Relaxed crystal structures

Ti9Si2C6 (P-31m), relaxed in r2SCAN:
{"group": "P-31m", "cell": {"a": 5.353, "c": 8.609}, "sites": [["Ti", "1a", 0, 0, 0], ["Ti", "2c", "1/3", "2/3", 0], ["Ti", "6k", 0.342, 0, 0.2745], ["C", "6k", 0.6663, 0, 0.1494], ["Si", "2d", "1/3", "2/3", 0.5]]}

Ti9Pb2C6 (P-31m), relaxed in r2SCAN:
{"group": "P-31m", "cell": {"a": 5.413, "c": 9.43}, "sites": [["Ti", "1a", 0, 0, 0], ["Ti", "2c", "1/3", "2/3", 0], ["Ti", "6k", 0.3393, 0, 0.2444], ["C", "6k", 0.6661, 0, 0.1374], ["Pb", "2d", "1/3", "2/3", 0.5]]}

Hf3Zr6Pb2C6 (P-31m), relaxed in r2SCAN:
{"group": "P-31m", "cell": {"a": 5.804, "c": 9.954}, "sites": [["Hf", "1a", 0, 0, 0], ["Hf", "2c", "1/3", "2/3", 0], ["Zr", "6k", 0.3378, 0, 0.254], ["C", "6k", 0.6646, 0, 0.1377], ["Pb", "2d", "1/3", "2/3", 0.5]]}

Sc4Nb4PbC6 (P2/m), relaxed in r2SCAN:
{"group": "P2/m", "cell": {"a": 5.62, "b": 3.261, "c": 12.377, "beta": 97.78}, "sites": [["C", "1a", 0, 0, 0], ["C", "1e", 0.5, 0.5, 0], ["Nb", "2m", 0.3647, 0, 0.098], ["Nb", "2n", 0.8614, 0.5, 0.0985], ["C", "2m", 0.7315, 0, 0.2089], ["C", "2n", 0.2272, 0.5, 0.2086], ["Sc", "2m", 0.0937, 0, 0.3034], ["Sc", "2n", 0.5889, 0.5, 0.3016], ["Pb", "1g", 0.5, 0, 0.5]]}

Sc6W3Sn2C6 (P-31m), relaxed in r2SCAN:
{"group": "P-31m", "cell": {"a": 5.565, "c": 9.712}, "sites": [["W", "1a", 0, 0, 0], ["W", "2c", "1/3", "2/3", 0], ["Sc", "6k", 0.3376, 0, 0.2474], ["C", "6k", 0.6671, 0, 0.1254], ["Sn", "2d", "1/3", "2/3", 0.5]]}

Sc4Zr2Nb4SnC8 (P2/m), relaxed in r2SCAN:
{"group": "P2/m", "cell": {"a": 5.615, "b": 3.256, "c": 15.139, "beta": 98.13}, "sites": [["Zr", "1a", 0, 0, 0], ["Zr", "1e", 0.5, 0.5, 0], ["C", "2m", 0.7012, 0, 0.0925], ["C", "2n", 0.2024, 0.5, 0.0925], ["Nb", "2m", 0.3998, 0, 0.1753], ["Nb", "2n", 0.9004, 0.5, 0.1763], ["C", "2m", 0.0977, 0, 0.263], ["C", "2n", 0.6033, 0.5, 0.2638], ["Sc", "2m", 0.795, 0, 0.3443], ["Sc", "2n", 0.2987, 0.5, 0.3418], ["Sn", "1g", 0.5, 0, 0.5]]}

Sc4Zr2Nb4GeC8 (P2/m), relaxed in r2SCAN:
{"group": "P2/m", "cell": {"a": 5.621, "b": 3.244, "c": 14.551, "beta": 97.71}, "sites": [["Zr", "1a", 0, 0, 0], ["Zr", "1e", 0.5, 0.5, 0], ["C", "2m", 0.6998, 0, 0.0962], ["C", "2n", 0.2007, 0.5, 0.0962], ["Nb", "2m", 0.3972, 0, 0.1828], ["Nb", "2n", 0.8979, 0.5, 0.1838], ["C", "2m", 0.0931, 0, 0.2733], ["C", "2n", 0.5975, 0.5, 0.2737], ["Sc", "2m", 0.7888, 0, 0.3591], ["Sc", "2n", 0.2932, 0.5, 0.3576], ["Ge", "1g", 0.5, 0, 0.5]]}

Lu4Zr2Nb4GeC8 (P2/m), relaxed in r2SCAN:
{"group": "P2/m", "cell": {"a": 5.701, "b": 3.291, "c": 14.837, "beta": 98.04}, "sites": [["Zr", "1a", 0, 0, 0], ["Zr", "1e", 0.5, 0.5, 0], ["C", "2m", 0.7, 0, 0.0938], ["C", "2n", 0.2016, 0.5, 0.0938], ["Nb", "2m", 0.3985, 0, 0.1774], ["Nb", "2n", 0.8986, 0.5, 0.1783], ["C", "2m", 0.0938, 0, 0.2645], ["C", "2n", 0.5992, 0.5, 0.267], ["Lu", "2m", 0.7976, 0, 0.3589], ["Lu", "2n", 0.2949, 0.5, 0.3548], ["Ge", "1g", 0.5, 0, 0.5]]}

Sc4ZrNb5InC8 (P2/m), relaxed in r2SCAN:
{"group": "P2/m", "cell": {"a": 5.573, "b": 3.232, "c": 15.312, "beta": 99.08}, "sites": [["Zr", "1a", 0, 0, 0], ["Nb", "1e", 0.5, 0.5, 0], ["C", "2m", 0.698, 0, 0.0867], ["C", "2n", 0.2116, 0.5, 0.0883], ["Nb", "2m", 0.41, 0, 0.1717], ["Nb", "2n", 0.9076, 0.5, 0.1722], ["C", "2m", 0.1082, 0, 0.2574], ["C", "2n", 0.6166, 0.5, 0.2591], ["Sc", "2m", 0.8112, 0, 0.3402], ["Sc", "2n", 0.3149, 0.5, 0.3362], ["In", "1g", 0.5, 0, 0.5]]}

Sc4Zr2Nb4GeC8 (P2/m), relaxed in revTPSS:
{"group": "P2/m", "cell": {"a": 5.604, "b": 3.233, "c": 14.498, "beta": 97.85}, "sites": [["Zr", "1a", 0, 0, 0], ["Zr", "1e", 0.5, 0.5, 0], ["C", "2m", 0.7003, 0, 0.0962], ["C", "2n", 0.2012, 0.5, 0.0963], ["Nb", "2m", 0.3984, 0, 0.1829], ["Nb", "2n", 0.8985, 0.5, 0.1837], ["C", "2m", 0.0945, 0, 0.2734], ["C", "2n", 0.5991, 0.5, 0.2743], ["Sc", "2m", 0.793, 0, 0.3607], ["Sc", "2n", 0.2939, 0.5, 0.3579], ["Ge", "1g", 0.5, 0, 0.5]]}

Sc4Zr2Nb4GeC8 (P2/m), relaxed in r2SCAN:
{"group": "P2/m", "cell": {"a": 5.594, "b": 3.237, "c": 28.241, "beta": 93.91}, "sites": [["C", "1a", 0, 0, 0], ["C", "1e", 0.5, 0.5, 0], ["Zr", "2m", 0.3508, 0, 0.0489], ["Zr", "2n", 0.8504, 0.5, 0.0488], ["C", "2m", 0.7011, 0, 0.0982], ["C", "2n", 0.2, 0.5, 0.0985], ["Nb", "2m", 0.0505, 0, 0.1432], ["Nb", "2n", 0.5485, 0.5, 0.1442], ["C", "2m", 0.4017, 0, 0.1884], ["C", "2n", 0.8962, 0.5, 0.1881], ["Sc", "2m", 0.7566, 0, 0.2342], ["Sc", "2n", 0.2393, 0.5, 0.2365], ["C", "2m", 0.0973, 0, 0.286], ["Nb", "2m", 0.4291, 0, 0.3331], ["Nb", "2n", 0.9563, 0.5, 0.3309], ["C", "2m", 0.7883, 0, 0.3749], ["C", "2n", 0.2892, 0.5, 0.3754], ["Sc", "2m", 0.136, 0, 0.4214], ["Sc", "2n", 0.6416, 0.5, 0.4197], ["Ge", "1g", 0.5, 0, 0.5], ["Ge", "1f", 0, 0.5, 0.5]]}

Sc4Zr2Nb4GeC8 (R-3m), relaxed in r2SCAN:
{"group": "R-3m", "cell": {"a": 3.238, "c": 84.392}, "sites": [["Sc", "6c", 0, 0, 0.3509], ["C", "6c", 0, 0, 0.6988], ["Nb", "6c", 0, 0, 0.0476], ["C", "6c", 0, 0, 0.3959], ["Zr", "6c", 0, 0, 0.7456], ["C", "6c", 0, 0, 0.0954], ["Nb", "6c", 0, 0, 0.4437], ["C", "6c", 0, 0, 0.7923], ["Sc", "6c", 0, 0, 0.1405], ["Ge", "3b", 0, 0, 0.5]]}
